Relaxed structures from a DFT study of a (110) superlattice of rutile TiO2 and HfO2; 1 and 1 cation planes in turn, stress-free

They can include metastable forms, forms that only their symmetry keeps from distorting, and reference structures, such as a clean host or a free molecule. Many lattices were held, and may come from another functional. Learned potentials proposed many of the starting structures, and made any amorphous part.

A crystal, started in the rutile structure (HfTiO4), loosely relaxed in PBEsol with the lattice free:
{"group": "Pmc2_1", "cell": {"a": 6.637, "b": 6.719, "c": 6.244}, "sites": [["Hf", "2a", 0, 0.0029, 0.4946], ["Hf", "2a", 0, 0.4997, 0.251], ["O", "2a", 0, 0.1961, 0.2417], ["O", "2a", 0, 0.1963, 0.7466], ["O", "2b", 0.5, 0.2972, 0.2376], ["O", "2b", 0.5, 0.304, 0.7502], ["O", "4c", 0.2063, 0.4978, 0.4992], ["O", "4c", 0.3134, 0.0024, 0.4912], ["Ti", "2b", 0.5, 0.0103, 0.7706], ["Ti", "2b", 0.5, 0.4912, 0.0419]]}

A crystal, started in the rutile structure (HfTiO4), relaxed in PBEsol with the lattice free:
{"group": "Pm", "cell": {"a": 3.103, "b": 6.624, "c": 6.79, "beta": 90.66}, "sites": [["Hf", "1a", 0.006, 0, 0.5022], ["Hf", "1a", 0.5125, 0, 0.002], ["O", "1a", 0.5022, 0, 0.3046], ["O", "1a", 0.5098, 0, 0.6991], ["O", "1b", 0.4815, 0.5, 0.1998], ["O", "1b", 0.5189, 0.5, 0.8155], ["O", "2c", 0.0022, 0.3149, 0.4975], ["O", "2c", 0.011, 0.2065, 0.0012], ["Ti", "1b", 0.0667, 0.5, 0.9794], ["Ti", "1b", 0.4905, 0.5, 0.468]]}

A crystal, started in the rutile structure (HfTiO4), relaxed in r2SCAN+rVV10 with the lattice free:
{"group": "Pm", "cell": {"a": 3.107, "b": 6.618, "c": 6.764, "beta": 90.55}, "sites": [["Hf", "1a", 0.0059, 0, 0.5024], ["Hf", "1a", 0.5118, 0, 0.0023], ["O", "1a", 0.5028, 0, 0.3048], ["O", "1a", 0.509, 0, 0.6992], ["O", "1b", 0.4866, 0.5, 0.199], ["O", "1b", 0.5162, 0.5, 0.8137], ["O", "2c", 0.0025, 0.3145, 0.4975], ["O", "2c", 0.0105, 0.2064, 0.0012], ["Ti", "1b", 0.0623, 0.5, 0.9797], ["Ti", "1b", 0.4941, 0.5, 0.4692]]}

A crystal, started in the rutile structure (HfTiO4), relaxed in LDA with the lattice free:
{"group": "Pm", "cell": {"a": 3.081, "b": 6.572, "c": 6.719, "beta": 90.63}, "sites": [["Hf", "1a", 0.0045, 0, 0.5024], ["Hf", "1a", 0.5108, 0, 0.0023], ["O", "1a", 0.5006, 0, 0.3047], ["O", "1a", 0.5081, 0, 0.6994], ["O", "1b", 0.4855, 0.5, 0.1988], ["O", "1b", 0.5179, 0.5, 0.8123], ["O", "2c", 0.0015, 0.3149, 0.4976], ["O", "2c", 0.0092, 0.2071, 0.0012], ["Ti", "1b", 0.0646, 0.5, 0.9797], ["Ti", "1b", 0.501, 0.5, 0.4705]]}
